Relaxed structures from a DFT study of an O vacancy near the interface of orthorhombic Hf0.5Zr0.5O2(100) on amorphous SiO2

They can include metastable forms and reference structures, such as a clean host or a free molecule. Learned potentials proposed many of the starting structures, and made any amorphous part.

A periodic cell (Hf50O347Si74Zr50, charge +2), relaxed in HSE06:
521
Lattice="11.3553 11.343 0 -11.2586 11.343 0 0 0 25.8547" pbc="T T T"
O -1.569 7.978 0.021
O -2.569 17.1 0.026
O -1.555 19.214 0.032
O -0.037 21.531 0.043
O 2.963 5.956 0.056
O -0.12 10.257 0.076
O 3.003 17.365 0.085
O 5.014 7.631 0.248
O -6.312 7.667 0.225
O -3.989 8.848 0.237
O 6.787 12.439 0.183
O -2.019 13.413 0.212
O 0.428 6.811 0.285
O 7.321 8.85 0.323
O -4.397 12.363 0.283
O 9.369 13.218 0.264
O -6.134 15.496 0.345
O 0.473 18.114 0.299
O -8.838 10.911 0.382
O 2.437 10.912 0.371
O 5 15.519 0.393
Zr -2.157 4.136 0.945
Hf 1.147 5.018 1.002
Hf -7.734 9.275 1.042
Hf 3.59 9.283 1.032
Zr 2.477 13.142 0.996
Zr -8.92 13.157 0.977
Hf 1.319 16.388 1.034
Zr -1.961 15.433 1.076
Zr 0.004 8.589 1.223
Zr 0.042 19.885 1.218
Zr 4.673 5.814 1.272
Zr 6.832 10.716 1.281
Zr 4.715 17.211 1.301
Hf -3.056 7.389 1.384
Zr -4.464 10.603 1.369
Hf 10.49 11.914 1.432
Hf -5.46 14.025 1.392
Hf 5.978 14.153 1.358
Hf -3.02 18.687 1.415
Hf -0.802 11.963 1.457
O -0.37 3.734 1.849
O 8.781 10.744 1.759
O -2.499 10.807 1.776
O -7.095 12.943 1.839
O 4.311 12.99 1.803
O -4.697 6.238 1.883
O 1.89 8.476 1.869
O -0.23 15.152 1.925
O -4.669 17.549 1.889
O 1.928 19.797 1.872
O -3.647 14.656 2.227
O -6.05 10.06 2.424
O 5.327 10.087 2.404
O 7.734 14.689 2.432
O 0.895 1.071 2.461
O 2.005 3.37 2.484
O 0.948 12.432 2.472
O 2.101 14.674 2.517
O 3.126 16.885 2.529
O -2.403 5.619 2.579
O 3.136 5.564 2.562
O -1.413 7.949 2.566
O -2.366 16.909 2.639
O -1.366 19.249 2.571
O -7.142 7.846 2.655
O 4.167 7.9 2.654
O -0.283 10.256 2.699
O -0.246 21.548 2.692
O -4.848 12.335 2.797
O 6.531 12.375 2.75
O 0.693 6.196 2.916
O -3.838 8.789 2.899
O 0.74 17.563 2.946
O 7.501 8.648 2.989
O 3.019 10.797 3.024
O -1.494 13.092 3.031
O -6.017 15.382 2.966
O 5.327 15.463 2.982
O -1.525 1.637 3.084
O -8.328 10.732 3.051
Zr 0.231 2.84 3.627
Zr 2.434 7.334 3.608
Zr 4.659 11.863 3.633
Zr -4.229 16.454 3.638
Zr 2.459 18.678 3.624
Zr -4.229 5.125 3.652
Zr -2.027 9.698 3.742
Zr 9.25 9.676 3.731
Zr -6.731 11.818 3.667
Zr 0.342 14.19 3.681
Hf 3.401 4.081 4.007
Hf -1.001 6.307 4.026
Hf -5.663 8.581 3.968
Hf 5.661 8.588 3.962
Hf -10.084 10.874 3.998
Hf 1.274 10.877 3.993
Hf -3.326 13.133 4
Hf 8 13.158 4.025
Hf 3.488 15.417 3.999
Hf -0.959 17.652 4.052
O -0.956 4.258 4.524
O -5.451 6.546 4.477
O 5.832 6.524 4.468
O 1.27 8.799 4.491
O -3.171 11.127 4.536
O 8.111 11.105 4.53
O 3.596 13.349 4.494
O -7.737 13.355 4.495
O 1.307 20.139 4.507
O -0.872 15.605 4.55
O 0.508 1.281 5.036
O -6.23 10.332 5.043
O 5.075 10.343 5.024
O 0.565 12.613 5.031
O -3.944 14.88 4.976
O 2.764 5.815 5.08
O -1.726 8.093 5.051
O 7.352 14.908 5.052
O 2.829 17.149 5.066
O -1.682 19.43 5.07
O 1.675 3.554 5.242
O -2.825 5.83 5.219
O -2.794 17.156 5.234
O -7.353 8.08 5.262
O 3.958 8.078 5.266
O -0.58 10.373 5.281
O 6.255 12.637 5.348
O 1.747 14.886 5.252
O -0.54 21.716 5.28
O -5.045 12.63 5.376
O -4.306 8.835 5.635
O 0.205 6.543 5.708
O 6.973 8.823 5.668
O -8.806 11.109 5.702
O 2.495 11.098 5.715
O -2.066 13.373 5.719
O 9.236 13.379 5.745
O -6.556 15.616 5.693
O 4.752 15.616 5.707
O 0.262 17.89 5.72
Zr -2.198 4.085 6.305
Zr 4.574 6.341 6.281
Zr 0.085 8.63 6.278
Zr -4.448 10.886 6.303
Zr 6.86 10.885 6.292
Zr 2.375 13.139 6.306
Zr -8.956 13.151 6.295
Zr -2.149 15.417 6.295
Zr 4.63 17.681 6.279
Zr 0.122 19.977 6.287
Hf -3.185 7.432 6.593
Hf -7.659 9.683 6.62
Hf 3.66 9.681 6.618
Hf -0.896 11.982 6.617
Hf 10.41 11.979 6.621
Hf -3.142 18.768 6.601
Hf 1.361 5.139 6.659
Hf -5.423 14.221 6.665
Hf 5.909 14.229 6.665
Hf 1.412 16.479 6.657
O -4.879 6.258 7.112
O 1.923 8.588 7.139
O -4.846 17.601 7.116
O 1.972 19.925 7.132
O -0.362 4.003 7.176
O -2.629 10.862 7.186
O 8.677 10.851 7.183
O -7.131 13.108 7.203
O 4.188 13.11 7.206
O -0.314 15.344 7.174
O 0.825 1.141 7.599
O -1.414 7.968 7.633
O 5.407 10.248 7.648
O 0.871 12.486 7.588
O -1.368 19.304 7.643
O 3.138 5.681 7.676
O -5.903 10.245 7.654
O -3.652 14.788 7.685
O 7.674 14.79 7.713
O 3.186 17.02 7.664
O -2.534 5.702 7.837
O -0.275 10.225 7.83
O -2.498 17.039 7.845
O -0.226 21.568 7.831
O 1.985 3.41 7.949
O -7.037 7.991 7.867
O 4.265 7.999 7.883
O 2.038 14.746 7.945
O -4.748 12.512 8.005
O 6.572 12.517 7.99
O 0.759 6.291 8.335
O -3.789 8.598 8.308
O 7.516 8.583 8.324
O 0.807 17.625 8.336
O -1.532 1.777 8.415
O -8.238 10.839 8.367
O 3.073 10.845 8.372
O -1.492 13.126 8.408
O -6.025 15.323 8.418
O 5.293 15.325 8.415
Zr -4.366 5.227 8.911
Zr 2.506 7.44 8.889
Zr -2.083 9.749 8.883
Zr 9.22 9.745 8.892
Zr -4.335 16.58 8.914
Zr 2.548 18.782 8.874
Zr 0.181 2.893 8.957
Zr -6.524 11.995 8.973
Zr 4.804 11.989 8.967
Zr 0.227 14.24 8.95
Hf 1.226 10.822 9.144
Hf -1.094 6.427 9.175
Hf -10.086 10.836 9.151
Hf -1.053 17.769 9.176
Hf -5.607 8.719 9.285
Hf 5.704 8.715 9.302
Hf -3.332 13.287 9.348
Hf 3.424 4.05 9.371
Hf 7.986 13.276 9.357
Hf 3.478 15.376 9.358
O 1.273 20.128 9.648
O -5.588 6.628 9.684
O 5.691 6.626 9.696
O 1.213 8.771 9.662
O -0.982 4.373 9.826
O -0.952 15.711 9.813
O -2.987 11.302 9.986
O 8.311 11.291 9.976
O -7.716 13.33 10.008
O 3.601 13.317 10.018
O 0.642 1.229 10.109
O 0.706 12.565 10.087
O -1.71 8.165 10.218
O -6.137 10.483 10.246
O 5.198 10.489 10.233
O 2.797 17.175 10.243
O -1.651 19.51 10.23
O 2.732 5.848 10.263
O -2.891 5.982 10.389
O -0.593 10.388 10.36
O -3.958 15.066 10.395
O 7.361 15.059 10.406
O -2.852 17.336 10.4
O -0.537 21.733 10.36
O -7.407 8.209 10.539
O 1.61 3.559 10.64
O 3.888 8.234 10.595
O -5.059 12.814 10.649
O 1.659 14.897 10.621
O 6.262 12.809 10.65
O -4.287 8.983 10.939
O 7.036 8.976 10.94
O 0.006 6.575 11.014
O 0.066 17.912 10.995
O -2.131 2.229 11.136
O 2.243 10.831 11.131
O -9.027 10.862 11.122
O -2.102 13.578 11.136
O -6.597 15.676 11.061
O 4.73 15.66 11.051
Zr 0.117 8.679 11.432
Zr 4.51 17.758 11.438
Zr 0.18 20.019 11.432
Zr -2.258 4.29 11.485
Zr 4.445 6.439 11.475
Zr -9.082 12.904 11.526
Zr 2.22 12.885 11.508
Zr -2.224 15.646 11.481
Hf -1.306 11.771 11.646
Zr -4.583 10.992 11.691
Zr 6.741 10.964 11.694
Hf 10.041 11.769 11.666
Hf -3.096 7.571 11.806
Hf 1.292 16.633 11.838
Hf -3.022 18.923 11.842
Hf 1.222 5.283 11.864
Hf -5.36 14.412 12.122
Hf 5.957 14.388 12.112
O -4.921 6.406 12.151
O 6.374 6.428 12.163
O 1.774 8.267 12.345
Hf -7.957 9.502 12.309
O 1.87 19.581 12.274
Hf 3.288 9.533 12.409
O -0.443 4.005 12.515
O -0.386 15.368 12.47
O 0.277 1.504 12.609
O -2.862 11.137 12.606
O 8.46 11.148 12.592
O 0.299 12.843 12.571
O 3.071 17.162 12.83
O 2.971 5.873 12.852
O -1.466 8.238 12.857
O -0.348 10.37 12.945
O -1.354 19.545 12.877
O -0.271 21.686 12.928
O -2.532 5.827 12.97
O 3.466 12.244 12.979
O -7.806 12.368 12.991
O -2.476 17.172 12.983
O -6.152 10.418 13.078
O 5.153 10.366 13.091
O 6.094 12.6 13.147
O -6.689 7.764 13.168
O 4.6 7.756 13.24
O -5.196 12.635 13.156
O 1.941 14.606 13.248
O -3.806 15.184 13.222
O 7.497 15.172 13.234
O 1.894 3.303 13.292
Si 0.283 2.89 13.416
Si 0.322 14.238 13.354
O -4.015 8.303 13.542
O 7.293 8.323 13.531
Si -5.204 7.263 13.566
Si 6.108 7.279 13.587
O 4.554 14.713 13.555
O -6.725 14.808 13.58
O 0.77 5.853 13.79
Si 4.814 11.819 13.784
Si -6.488 11.864 13.796
O 0.864 17.186 13.766
Si -1.029 9.331 13.979
Si -0.895 20.639 14.007
Si -3.498 5.186 14.125
Si -3.44 16.528 14.14
O -8.584 9.849 14.175
O 2.604 9.862 14.302
Si 2.337 17.456 14.321
Si 3.171 3.547 14.397
Si 2.234 6.153 14.351
Si 3.197 14.824 14.377
O -4.828 6.041 14.605
O -4.753 17.399 14.618
O 0.174 8.711 14.834
O -0.248 14.069 14.804
O 0.373 20.075 14.815
O -0.274 2.694 14.868
O 9.238 9.634 15.112
O -2.14 9.704 15.12
O 2.894 4.928 15.183
O 2.943 16.206 15.163
O 2.588 18.772 15.198
Si 1.941 20.266 15.186
O 2.399 7.453 15.288
Si 1.721 8.926 15.251
O 4.732 11.914 15.411
O -6.525 11.991 15.426
O -2.6 5.069 15.465
O -8.357 13.746 15.51
O 2.874 13.657 15.459
O -2.553 16.343 15.477
O -10.802 11.682 16
O 0.215 11.668 15.984
Si -0.188 1.796 16.206
Si -0.249 13.22 16.153
Si 4.084 13.079 16.357
Si -7.133 13.173 16.389
O -1.865 7.459 16.527
Si -2.39 8.974 16.524
O 5.113 14.329 16.499
O -6.079 14.418 16.527
O -1.745 18.73 16.463
O 9.635 12.893 16.637
O -1.796 13.115 16.577
Si -2.004 20.335 16.61
Si -1.935 5.827 16.731
Si -1.82 17.136 16.7
O 1.865 20.896 16.698
O 1.432 9.532 16.796
O -0.413 16.392 17.014
O -0.521 5.132 17.086
O -3.889 9.135 17.132
Si 0.337 10.622 17.199
O 0.621 14.026 17.242
Si 0.649 21.864 17.153
O 0.572 2.732 17.284
O 7.567 14.311 17.311
O 7.838 9.256 17.394
O -0.76 21.063 17.371
O -1.362 9.963 17.62
O -3.786 14.279 17.701
Si 6.079 14.73 17.719
Si -5.24 14.935 17.804
O 3.622 12.688 17.872
O -7.596 12.781 17.904
Si 8.817 13.493 17.882
Si -2.439 13.519 17.996
O -5.125 16.538 18.021
Si -0.203 3.891 18.104
O -2.767 5.596 18.071
Si -0.091 15.217 18.093
O 6.051 16.299 18.085
O -2.579 16.856 18.081
O -10.416 11.354 18.516
O 0.533 11.492 18.536
O -1.547 3.164 18.678
Si -4.479 8.835 18.662
O -2.72 12.103 18.754
O 8.258 12.276 18.757
O -1.384 14.466 18.769
Si -4.127 5.727 18.887
O -4.443 7.283 18.931
Si 7.204 8.965 18.879
Si -3.902 17.178 18.906
O 5.61 13.896 19.018
O 7.399 7.404 19.146
Si -2.188 10.642 19.092
O -5.901 14.299 19.114
O -5.944 9.248 19.207
O 0.711 4.394 19.31
O 5.619 9.141 19.269
Si 4.243 13.103 19.338
O 0.844 15.753 19.26
Si -7.097 13.269 19.392
O -3.346 9.636 19.509
O 1.382 6.945 19.659
O 1.49 18.287 19.739
O 1.192 9.547 19.897
O 8.021 9.907 19.907
O 0.621 20.721 20.042
Si 0.452 22.311 20.008
Si 0.44 10.927 20.07
Si 8.616 11.396 20.055
O 4.605 11.761 20.132
O -6.539 11.99 20.181
Si 1.238 5.481 20.347
O -1.137 10.649 20.284
O 10.191 11.361 20.262
O -3.856 16.469 20.338
O -3.894 5.146 20.362
O 3.353 13.968 20.401
Si 1.299 16.809 20.369
O -8.049 14.024 20.484
Si 1.774 8.224 20.57
O 3.356 8.469 20.59
O -8.219 8.859 20.602
Si 1.616 19.629 20.636
Si 4.927 8.781 20.709
Si -6.609 8.93 20.685
O 2.707 5.149 20.91
O 2.719 16.401 20.976
O -10.055 11.715 21.144
O 0.959 11.9 21.206
O 5.155 15.645 21.196
O -6.04 7.564 21.34
O 7.994 12.144 21.315
O 5.575 7.473 21.401
O -6.141 15.612 21.392
Si 3.561 3.928 21.5
Si 3.649 15.199 21.455
O 0.249 5.596 21.626
O 0.263 16.89 21.615
O -6.12 10.066 21.733
Si 4.708 11.502 21.733
Si -4.595 15.945 21.651
Si 6.649 15.972 21.657
O 5.17 9.966 21.795
Si -6.475 11.632 21.759
O 1.007 8.06 21.995
O -3.789 14.57 21.993
O 1.03 19.33 22.118
O 7.349 14.622 22.179
O 3.27 11.694 22.394
Si 7.263 13.031 22.406
O -7.866 11.847 22.499
O 5.726 12.524 22.463
O -5.387 12.552 22.521
Si -9.463 11.972 22.609
Si 1.725 12.029 22.627
O -4.79 5.791 22.783
Si 0.497 6.713 22.781
Si 0.498 17.959 22.819
Si 5.678 6.978 22.937
Si -5.788 7.065 22.864
O -4.603 17.025 22.865
Si -4.162 13.432 23.045
O 3.282 3.733 23.088
O 3.479 14.97 23.059
O 1.409 2.08 23.213
O 1.471 13.503 23.228
O 4.241 6.696 23.611
O 4.179 18.07 23.593
O 1.725 6.342 23.738
O -0.835 6.795 23.682
O -5.08 8.236 23.75
O -9.995 10.871 23.685
O 1.178 10.941 23.7
O -3.03 12.374 23.674
O -0.845 18.013 23.705
O 6.368 8.145 23.836
O 8.069 12.767 23.785
O 1.71 17.58 23.802
Si 2.485 2.852 24.189
Si 2.612 14.195 24.197
O -4.211 14.23 24.523
Si 2.952 6.95 24.602
Si 2.919 18.311 24.605
O 3.374 13.043 25.011
O -7.921 13.13 25.039
O 2.794 8.466 25.14
O 2.769 19.828 25.134
Si -5.378 8.694 25.25
Si -3.288 13.021 25.156
Si -1.051 6.455 25.27
Si 5.968 8.653 25.293
Si -10.148 11.034 25.269
Si 1.114 11.104 25.289
Si 7.98 13.265 25.289
Si -1.009 17.694 25.3
O 1.83 3.56 25.552
O -0.576 4.829 25.556
O 5.277 10.082 25.63
O 2.007 14.915 25.58
O -0.472 16.102 25.59
O -6.038 10.115 25.667
O 7.521 14.77 25.656
O 0.581 1.156 25.78
O -2.62 5.907 25.813
O 0.605 12.569 25.813
